Relaxed crystal structures

PbB2O3F2 (P31m), relaxed in r2SCAN+rVV10:
{"group": "P31m", "cell": {"a": 4.511, "c": 4.638}, "sites": [["Pb", "1a", 0, 0, 0.338], ["O", "3c", 0.3968, 0, -0.0112], ["B", "2b", "1/3", "2/3", 0.8909], ["F", "2b", "1/3", "2/3", 0.5754]]}

Pb2(BO3)F (P321), relaxed in r2SCAN+rVV10:
{"group": "P321", "cell": {"a": 4.818, "c": 5.256}, "sites": [["Pb", "2d", "1/3", "2/3", 0.278], ["B", "1a", 0, 0, 0], ["O", "3e", 0.2858, 0, 0], ["F", "1b", 0, 0, 0.5]]}

Pb2(CO3)F2 (C2), relaxed in r2SCAN+rVV10:
{"group": "C2", "cell": {"a": 5.644, "b": 5.694, "c": 7.615, "beta": 107.55}, "sites": [["Pb", "4c", 0.1786, 0.336, 0.2933], ["C", "2a", 0, -0.1314, 0], ["O", "2a", 0, 0.095, 0], ["O", "4c", 0.04, 0.7594, 0.1546], ["F", "2b", 0, 0.5886, 0.5], ["F", "2b", 0, 0.0882, 0.5]]}

Pb(NO3)F (Amm2), relaxed in r2SCAN+rVV10:
{"group": "Amm2", "cell": {"a": 5.261, "b": 4.204, "c": 7.473}, "sites": [["Pb", "2a", 0, 0, 0], ["F", "2a", 0, 0, 0.6543], ["N", "2b", 0.5, 0, 0.2414], ["O", "2b", 0.5, 0, 0.0723], ["O", "4c", 0.2928, 0, 0.3226]]}

Pb2(NO3)F3 (Cm), relaxed in r2SCAN+rVV10:
{"group": "Cm", "cell": {"a": 8.199, "b": 3.849, "c": 8.086, "beta": 96.31}, "sites": [["Pb", "2a", 0, 0, 0], ["Pb", "2a", 0.7028, 0, 0.6528], ["F", "2a", 0.6712, 0, 0.9479], ["F", "2a", 0.0275, 0, 0.7024], ["F", "2a", 0.3474, 0, 0.8235], ["N", "2a", 0.2884, 0, 0.3261], ["O", "2a", 0.3412, 0, 0.1859], ["O", "2a", 0.1365, 0, 0.3349], ["O", "2a", 0.3838, 0, 0.4576]]}

Pb2(CO3)F2 (Cm), relaxed in r2SCAN+rVV10:
{"group": "Cm", "cell": {"a": 7.989, "b": 3.968, "c": 7.73, "beta": 92.93}, "sites": [["Pb", "2a", 0, 0, 0], ["Pb", "2a", 0.6413, 0, 0.5618], ["F", "2a", 0.6604, 0, 0.8958], ["F", "2a", 0.009, 0, 0.6694], ["C", "2a", 0.282, 0, 0.2891], ["O", "2a", 0.3495, 0, 0.1417], ["O", "2a", 0.1206, 0, 0.2952], ["O", "2a", 0.3653, 0, 0.4352]]}

Pb2(NO3)F3 (Cm), relaxed in r2SCAN+rVV10:
{"group": "Cm", "cell": {"a": 7.311, "b": 4.2, "c": 9.234, "beta": 107.56}, "sites": [["Pb", "2a", 0, 0, 0], ["Pb", "2a", 0.1811, 0, 0.6082], ["F", "2a", 0.6784, 0, 0.0389], ["F", "2a", 0.2784, 0, 0.8663], ["F", "2a", 0.8673, 0, 0.6744], ["N", "2a", 0.3482, 0, 0.3213], ["O", "2a", 0.4153, 0, 0.2151], ["O", "2a", 0.4593, 0, 0.4597], ["O", "2a", 0.1712, 0, 0.3017]]}

Pb(IO3)F (Pm), relaxed in r2SCAN:
{"group": "Pm", "cell": {"a": 4.368, "b": 5.847, "c": 4.47, "beta": 117.39}, "sites": [["Pb", "1a", 0, 0, 0], ["F", "1a", 0.6287, 0, 0.2283], ["I", "1b", 0.4973, 0.5, 0.432], ["O", "1b", 0.854, 0.5, -0.1483], ["O", "2c", 0.2572, 0.2623, 0.4813]]}

Pb(NO3)F (Imm2), relaxed in r2SCAN:
{"group": "Imm2", "cell": {"a": 5.47, "b": 4.206, "c": 8.414}, "sites": [["Pb", "2a", 0, 0, 0], ["F", "2b", 0, 0.5, 0.11], ["N", "2b", 0, 0.5, 0.6686], ["O", "2b", 0, 0.5, 0.5191], ["O", "4c", 0.3015, 0, 0.2429]]}

Pb2(CO3)F2 (Cm), relaxed in r2SCAN+rVV10:
{"group": "Cm", "cell": {"a": 5.727, "b": 14.522, "c": 3.94, "beta": 135.59}, "sites": [["Pb", "4b", 0, 0.1461, 0], ["F", "4b", 0.495, 0.2481, 0.4845], ["C", "2a", 0.4927, 0, -0.0816], ["O", "2a", 0.7197, 0, -0.0781], ["O", "4b", 0.3819, 0.0781, 0.9113]]}

Pb2(SeO3)F2 (Cm), relaxed in r2SCAN+rVV10:
{"group": "Cm", "cell": {"a": 6.071, "b": 14.631, "c": 4.295, "beta": 137.42}, "sites": [["Pb", "4b", 0, 0.1508, 0], ["F", "4b", 0.4492, 0.2448, 0.4596], ["Se", "2a", 0.5023, 0, -0.0094], ["O", "2a", 0.5466, 0, -0.3563], ["O", "4b", 0.2494, 0.0923, 0.7676]]}
